Relaxed structures from a DFT study of IrCl(CO)2 adsorbed on Si-terminated IrSi(011) (axes b < a < c)

They can include metastable forms and reference structures, such as a clean host or a free molecule. Learned potentials proposed many of the starting structures, and made any amorphous part.

A slab (C2ClIr49O2Si48), relaxed in rev-vdW-DF2 with the first 48 atoms held:
102
Lattice="13.176 0 0 -5.5698 11.9409 0 0 0 25" pbc="T T F"
Si 6.923 2.416 6
Si -0.296 2.818 6
Si 2.237 5.401 6
Si 8.194 5.803 6
Si -2.449 8.386 6
Si 3.507 8.788 6
Si 6.04 11.371 6
Si -1.179 11.774 6
Ir 0.398 0.6 6.788
Ir 4.62 2.107 6.788
Ir 8.888 3.585 6.788
Ir -0.066 5.092 6.788
Ir 4.201 6.571 6.788
Ir 8.423 8.078 6.788
Ir -0.485 9.556 6.788
Ir 3.737 11.063 6.788
Ir 6.696 0.194 7.05
Ir 10.963 1.672 7.05
Ir 2.009 3.179 7.05
Ir 6.277 4.657 7.05
Ir -2.677 6.164 7.05
Ir 1.59 7.643 7.05
Ir 5.812 9.15 7.05
Ir -3.096 10.628 7.05
Si 2.703 0.961 7.837
Si 8.66 1.364 7.837
Si 11.193 3.947 7.837
Si 3.973 4.349 7.837
Si 6.506 6.932 7.837
Si -0.713 7.334 7.837
Si 1.82 9.917 7.837
Si 7.777 10.319 7.837
Si 12.434 0.724 8.916
Si 5.215 1.126 8.916
Si 7.747 3.709 8.916
Si 0.528 4.111 8.916
Si 3.061 6.694 8.916
Si 9.018 7.096 8.916
Si -1.625 9.68 8.916
Si 4.331 10.082 8.916
Ir 10.131 0.415 9.704
Ir 1.222 1.894 9.704
Ir 5.444 3.401 9.704
Ir 9.712 4.879 9.704
Ir 0.758 6.386 9.704
Ir 5.025 7.864 9.704
Ir -3.929 9.371 9.704
Ir 0.339 10.849 9.704
Ir 3.321 0.005 9.916
Ir 7.519 1.5 9.911
Ir -1.374 2.975 9.908
Ir 2.834 4.486 9.936
Ir 7.122 5.962 9.884
Ir -1.852 7.467 9.915
Ir 2.427 8.943 9.904
Ir 6.636 10.452 9.909
Si 9.505 2.65 10.725
Si -1.176 5.25 10.744
Si 4.832 5.64 10.69
Si 7.314 8.233 10.746
Si 0.131 8.62 10.729
Si 2.624 11.22 10.732
Si -4.552 11.604 10.705
Si 3.509 2.272 10.77
Si 0.123 2.107 11.893
Si 6.102 2.48 11.906
Si 8.614 5.111 11.872
Si 1.437 5.437 11.866
Si 3.905 8.098 11.883
Si -3.242 8.419 11.882
Si -0.792 11.072 11.879
Si 5.218 11.416 11.871
Ir 6.3 4.825 12.481
Ir -3.103 10.76 12.521
Ir 6.825 0.267 12.574
Ir 10.971 1.822 12.556
Ir 2.167 3.235 12.598
Ir -2.524 6.225 12.609
Ir 1.598 7.787 12.556
Ir 5.951 9.205 12.587
Ir 3.68 5.818 12.717
Ir 7.453 11.778 12.735
Ir 4.187 1.321 12.847
Ir 8.361 2.857 12.776
Ir -0.497 4.3 12.798
Ir 7.996 7.287 12.804
Ir -1.002 8.823 12.787
Ir 3.293 10.283 12.798
Si 9.083 0.628 13.406
Si 10.34 4.006 13.414
Si -0.27 6.585 13.415
Si 5.645 6.976 13.393
Si 8.211 9.568 13.412
Si 0.965 9.986 13.406
Si 1.784 0.926 13.484
Si 4.451 3.659 13.566
Ir 2.756 2.187 15.099
Cl 4.787 3.872 15.708
C 1.29 2.956 15.994
C 3.329 0.876 16.344
O 0.342 3.374 16.502
O 3.618 0.032 17.073

A slab (C2ClIr49O2Si48), relaxed in rev-vdW-DF2 with the first 48 atoms held:
102
Lattice="13.176 0 0 -5.5698 11.9409 0 0 0 25" pbc="T T F"
Si 6.923 2.416 6
Si -0.296 2.818 6
Si 2.237 5.401 6
Si 8.194 5.803 6
Si -2.449 8.386 6
Si 3.507 8.788 6
Si 6.04 11.371 6
Si -1.179 11.774 6
Ir 0.398 0.6 6.788
Ir 4.62 2.107 6.788
Ir 8.888 3.585 6.788
Ir -0.066 5.092 6.788
Ir 4.201 6.571 6.788
Ir 8.423 8.078 6.788
Ir -0.485 9.556 6.788
Ir 3.737 11.063 6.788
Ir 6.696 0.194 7.05
Ir 10.963 1.672 7.05
Ir 2.009 3.179 7.05
Ir 6.277 4.657 7.05
Ir -2.677 6.164 7.05
Ir 1.59 7.643 7.05
Ir 5.812 9.15 7.05
Ir -3.096 10.628 7.05
Si 2.703 0.961 7.837
Si 8.66 1.364 7.837
Si 11.193 3.947 7.837
Si 3.973 4.349 7.837
Si 6.506 6.932 7.837
Si -0.713 7.334 7.837
Si 1.82 9.917 7.837
Si 7.777 10.319 7.837
Si 12.434 0.724 8.916
Si 5.215 1.126 8.916
Si 7.747 3.709 8.916
Si 0.528 4.111 8.916
Si 3.061 6.694 8.916
Si 9.018 7.096 8.916
Si -1.625 9.68 8.916
Si 4.331 10.082 8.916
Ir 10.131 0.415 9.704
Ir 1.222 1.894 9.704
Ir 5.444 3.401 9.704
Ir 9.712 4.879 9.704
Ir 0.758 6.386 9.704
Ir 5.025 7.864 9.704
Ir -3.929 9.371 9.704
Ir 0.339 10.849 9.704
Ir 7.521 1.502 9.904
Ir -1.377 2.971 9.912
Ir 2.835 4.497 9.884
Ir 7.109 5.955 9.91
Ir -1.851 7.476 9.908
Ir 2.422 8.942 9.915
Ir 6.65 10.476 9.917
Ir -2.26 11.929 9.937
Si 3.51 2.286 10.692
Si 9.501 2.644 10.734
Si -1.175 5.257 10.726
Si 4.812 5.631 10.747
Si 7.312 8.244 10.706
Si 0.127 8.617 10.746
Si 2.628 11.226 10.73
Si -4.55 11.604 10.771
Si 0.112 2.105 11.906
Si 6.132 2.489 11.883
Si 8.584 5.08 11.871
Si 1.434 5.494 11.873
Si 3.874 8.088 11.882
Si -3.268 8.469 11.894
Si -0.806 11.067 11.867
Si 5.242 11.429 11.878
Ir 2.154 3.276 12.484
Ir 5.937 9.203 12.523
Ir 6.825 0.267 12.558
Ir 10.977 1.824 12.575
Ir 6.271 4.811 12.59
Ir -2.543 6.239 12.557
Ir 1.583 7.811 12.611
Ir -3.11 10.799 12.603
Ir 4.161 1.321 12.719
Ir 7.968 7.259 12.737
Ir 8.37 2.857 12.8
Ir -0.501 4.311 12.777
Ir 3.668 5.853 12.806
Ir -1.02 8.835 12.8
Ir 3.294 10.288 12.788
Ir 7.476 11.821 12.845
Si 9.086 0.622 13.407
Si 4.38 3.59 13.394
Si 10.35 4.024 13.406
Si -0.296 6.59 13.415
Si 5.645 7.012 13.413
Si 0.956 10.006 13.416
Si 8.136 9.476 13.485
Si 1.879 1.106 13.567
Ir -4.324 10.897 15.101
Cl 1.924 1.506 15.708
C -3.023 9.897 16.023
C 7.394 10.877 16.313
O -2.253 9.217 16.55
O 6.485 10.791 17.015

A slab (C2ClIr49O2Si48), relaxed in rev-vdW-DF2 with the first 48 atoms held:
102
Lattice="13.176 0 0 -5.5698 11.9409 0 0 0 25" pbc="T T F"
Si 6.923 2.416 6
Si -0.296 2.818 6
Si 2.237 5.401 6
Si 8.194 5.803 6
Si -2.449 8.386 6
Si 3.507 8.788 6
Si 6.04 11.371 6
Si -1.179 11.774 6
Ir 0.398 0.6 6.788
Ir 4.62 2.107 6.788
Ir 8.888 3.585 6.788
Ir -0.066 5.092 6.788
Ir 4.201 6.571 6.788
Ir 8.423 8.078 6.788
Ir -0.485 9.556 6.788
Ir 3.737 11.063 6.788
Ir 6.696 0.194 7.05
Ir 10.963 1.672 7.05
Ir 2.009 3.179 7.05
Ir 6.277 4.657 7.05
Ir -2.677 6.164 7.05
Ir 1.59 7.643 7.05
Ir 5.812 9.15 7.05
Ir -3.096 10.628 7.05
Si 2.703 0.961 7.837
Si 8.66 1.364 7.837
Si 11.193 3.947 7.837
Si 3.973 4.349 7.837
Si 6.506 6.932 7.837
Si -0.713 7.334 7.837
Si 1.82 9.917 7.837
Si 7.777 10.319 7.837
Si 12.434 0.724 8.916
Si 5.215 1.126 8.916
Si 7.747 3.709 8.916
Si 0.528 4.111 8.916
Si 3.061 6.694 8.916
Si 9.018 7.096 8.916
Si -1.625 9.68 8.916
Si 4.331 10.082 8.916
Ir 10.131 0.415 9.704
Ir 1.222 1.894 9.704
Ir 5.444 3.401 9.704
Ir 9.712 4.879 9.704
Ir 0.758 6.386 9.704
Ir 5.025 7.864 9.704
Ir -3.929 9.371 9.704
Ir 0.339 10.849 9.704
Ir 7.535 1.524 9.931
Ir -1.374 2.97 9.932
Ir 2.833 4.486 9.903
Ir 7.111 5.955 9.909
Ir -1.851 7.481 9.894
Ir 2.418 8.931 9.898
Ir 6.638 10.461 9.906
Ir -2.266 11.925 9.913
Si 3.507 2.267 10.728
Si -1.183 5.273 10.693
Si 4.811 5.631 10.732
Si 7.318 8.238 10.724
Si 0.127 8.618 10.745
Si 2.627 11.225 10.707
Si -4.562 11.602 10.746
Si 9.528 2.642 10.758
Si 0.061 2.095 11.869
Si 6.1 2.45 11.874
Si 8.586 5.072 11.89
Si 1.448 5.471 11.874
Si 3.889 8.068 11.873
Si -3.256 8.468 11.872
Si -0.81 11.068 11.886
Si 5.207 11.444 11.901
Ir 6.821 0.228 12.531
Ir -2.538 6.256 12.523
Ir 5.948 9.211 12.542
Ir 10.929 1.808 12.624
Ir 2.13 3.242 12.552
Ir 6.275 4.797 12.56
Ir 1.582 7.792 12.588
Ir -3.109 10.788 12.6
Ir -0.511 4.301 12.709
Ir 3.289 10.253 12.718
Ir 4.165 1.322 12.788
Ir 8.322 2.801 12.789
Ir 3.677 5.839 12.798
Ir 7.986 7.283 12.778
Ir -1.02 8.83 12.797
Ir 7.46 11.807 12.804
Si 1.827 1.04 13.415
Si 4.385 3.599 13.407
Si -0.303 6.571 13.399
Si 5.66 6.999 13.4
Si 8.19 9.565 13.413
Si 0.96 9.989 13.413
Si 10.367 4.12 13.458
Si 9.02 0.557 13.588
Ir 9.898 2.616 15.091
Cl 9.096 0.131 15.736
C 11.502 2.558 16.088
C 8.751 3.598 16.229
O -0.676 2.579 16.665
O 8.072 4.256 16.887

A slab (C2ClIr49O2Si48), relaxed in rev-vdW-DF2 with the first 48 atoms held:
102
Lattice="13.176 0 0 -5.5698 11.9409 0 0 0 25" pbc="T T F"
Si 6.923 2.416 6
Si -0.296 2.818 6
Si 2.237 5.401 6
Si 8.194 5.803 6
Si -2.449 8.386 6
Si 3.507 8.788 6
Si 6.04 11.371 6
Si -1.179 11.774 6
Ir 0.398 0.6 6.788
Ir 4.62 2.107 6.788
Ir 8.888 3.585 6.788
Ir -0.066 5.092 6.788
Ir 4.201 6.571 6.788
Ir 8.423 8.078 6.788
Ir -0.485 9.556 6.788
Ir 3.737 11.063 6.788
Ir 6.696 0.194 7.05
Ir 10.963 1.672 7.05
Ir 2.009 3.179 7.05
Ir 6.277 4.657 7.05
Ir -2.677 6.164 7.05
Ir 1.59 7.643 7.05
Ir 5.812 9.15 7.05
Ir -3.096 10.628 7.05
Si 2.703 0.961 7.837
Si 8.66 1.364 7.837
Si 11.193 3.947 7.837
Si 3.973 4.349 7.837
Si 6.506 6.932 7.837
Si -0.713 7.334 7.837
Si 1.82 9.917 7.837
Si 7.777 10.319 7.837
Si 12.434 0.724 8.916
Si 5.215 1.126 8.916
Si 7.747 3.709 8.916
Si 0.528 4.111 8.916
Si 3.061 6.694 8.916
Si 9.018 7.096 8.916
Si -1.625 9.68 8.916
Si 4.331 10.082 8.916
Ir 10.131 0.415 9.704
Ir 1.222 1.894 9.704
Ir 5.444 3.401 9.704
Ir 9.712 4.879 9.704
Ir 0.758 6.386 9.704
Ir 5.025 7.864 9.704
Ir -3.929 9.371 9.704
Ir 0.339 10.849 9.704
Ir 7.518 1.503 9.932
Ir -1.369 2.979 9.894
Ir 2.834 4.481 9.914
Ir 7.113 5.956 9.902
Ir -1.86 7.459 9.898
Ir 2.441 8.967 9.931
Ir 6.636 10.455 9.909
Ir -2.256 11.931 9.906
Si 3.512 2.262 10.747
Si 9.524 2.65 10.693
Si -1.175 5.251 10.745
Si 4.818 5.629 10.728
Si 7.315 8.232 10.732
Si 0.131 8.619 10.707
Si -4.558 11.607 10.724
Si 2.611 11.245 10.759
Si 0.121 2.123 11.873
Si 6.119 2.435 11.87
Si 8.592 5.119 11.875
Si 1.443 5.438 11.886
Si 3.889 8.057 11.874
Si -3.262 8.429 11.873
Si -0.758 11.051 11.902
Si 5.214 11.419 11.89
Ir 10.989 1.839 12.523
Ir 1.569 7.771 12.531
Ir -3.096 10.779 12.542
Ir 6.836 0.222 12.629
Ir 2.162 3.236 12.602
Ir 6.284 4.795 12.552
Ir -2.537 6.222 12.59
Ir 5.941 9.209 12.56
Ir 8.361 2.849 12.71
Ir -1.028 8.81 12.719
Ir 4.188 1.304 12.805
Ir -0.496 4.302 12.799
Ir 3.684 5.827 12.789
Ir 7.983 7.295 12.799
Ir 3.267 10.218 12.788
Ir 7.471 11.81 12.779
Si 1.846 1.018 13.414
Si 4.417 3.589 13.417
Si 10.33 3.997 13.4
Si -0.283 6.587 13.414
Si 5.654 6.99 13.408
Si 8.196 9.582 13.4
Si 9.169 0.689 13.458
Si 0.938 9.904 13.59
Ir 2.441 11.565 15.093
Cl 0.521 9.795 15.736
C 7.295 1.054 16.098
C 3.821 10.934 16.222
O 6.904 1.968 16.68
O 4.709 10.594 16.872

A slab (C2ClIr49O2Si48), relaxed in rev-vdW-DF2 with the first 48 atoms held:
102
Lattice="13.176 0 0 -5.5698 11.9409 0 0 0 25" pbc="T T F"
Si 6.923 2.416 6
Si -0.296 2.818 6
Si 2.237 5.401 6
Si 8.194 5.803 6
Si -2.449 8.386 6
Si 3.507 8.788 6
Si 6.04 11.371 6
Si -1.179 11.774 6
Ir 0.398 0.6 6.788
Ir 4.62 2.107 6.788
Ir 8.888 3.585 6.788
Ir -0.066 5.092 6.788
Ir 4.201 6.571 6.788
Ir 8.423 8.078 6.788
Ir -0.485 9.556 6.788
Ir 3.737 11.063 6.788
Ir 6.696 0.194 7.05
Ir 10.963 1.672 7.05
Ir 2.009 3.179 7.05
Ir 6.277 4.657 7.05
Ir -2.677 6.164 7.05
Ir 1.59 7.643 7.05
Ir 5.812 9.15 7.05
Ir -3.096 10.628 7.05
Si 2.703 0.961 7.837
Si 8.66 1.364 7.837
Si 11.193 3.947 7.837
Si 3.973 4.349 7.837
Si 6.506 6.932 7.837
Si -0.713 7.334 7.837
Si 1.82 9.917 7.837
Si 7.777 10.319 7.837
Si 12.434 0.724 8.916
Si 5.215 1.126 8.916
Si 7.747 3.709 8.916
Si 0.528 4.111 8.916
Si 3.061 6.694 8.916
Si 9.018 7.096 8.916
Si -1.625 9.68 8.916
Si 4.331 10.082 8.916
Ir 10.131 0.415 9.704
Ir 1.222 1.894 9.704
Ir 5.444 3.401 9.704
Ir 9.712 4.879 9.704
Ir 0.758 6.386 9.704
Ir 5.025 7.864 9.704
Ir -3.929 9.371 9.704
Ir 0.339 10.849 9.704
Ir 7.513 1.488 9.912
Ir -1.356 2.997 9.925
Ir 2.828 4.482 9.901
Ir 7.104 5.952 9.903
Ir -1.853 7.49 9.899
Ir 2.42 8.94 9.917
Ir 6.636 10.451 9.91
Ir -2.26 11.924 9.908
Si -1.186 5.3 10.649
Si 3.514 2.259 10.724
Si 9.497 2.649 10.693
Si 4.796 5.638 10.717
Si 7.313 8.233 10.72
Si -4.549 11.576 10.727
Si 0.135 8.608 10.757
Si 2.62 11.216 10.761
Si 0.094 1.98 11.823
Si 6.085 2.413 11.872
Si 8.535 5.057 11.852
Si 1.371 5.421 11.881
Si 3.851 8.07 11.89
Si -3.257 8.394 11.872
Si -0.779 11.039 11.897
Si 5.213 11.392 11.907
Ir 10.942 1.769 12.479
Ir 2.122 3.184 12.53
Ir 6.235 4.773 12.524
Ir -2.554 6.141 12.476
Ir 6.839 0.219 12.612
Ir 1.547 7.739 12.614
Ir 5.936 9.171 12.559
Ir -3.1 10.737 12.564
Ir 8.316 2.8 12.714
Ir -0.568 4.125 12.66
Ir 4.162 1.281 12.785
Ir 3.63 5.805 12.768
Ir 7.967 7.246 12.762
Ir -1.036 8.78 12.803
Ir 3.295 10.261 12.805
Ir 7.47 11.751 12.795
Si 1.834 0.982 13.43
Si 4.361 3.572 13.386
Si 5.617 6.96 13.388
Si 8.199 9.517 13.407
Si 0.953 9.943 13.441
Si 10.171 4.021 13.515
Si -0.38 6.536 13.507
Si 9.109 0.621 13.557
C -0.557 4.415 14.598
Ir 11.54 2.886 15.102
O -0.297 5.573 15.104
Cl 9.788 0.89 15.64
C 11.335 3.435 16.869
O 11.137 3.836 17.933
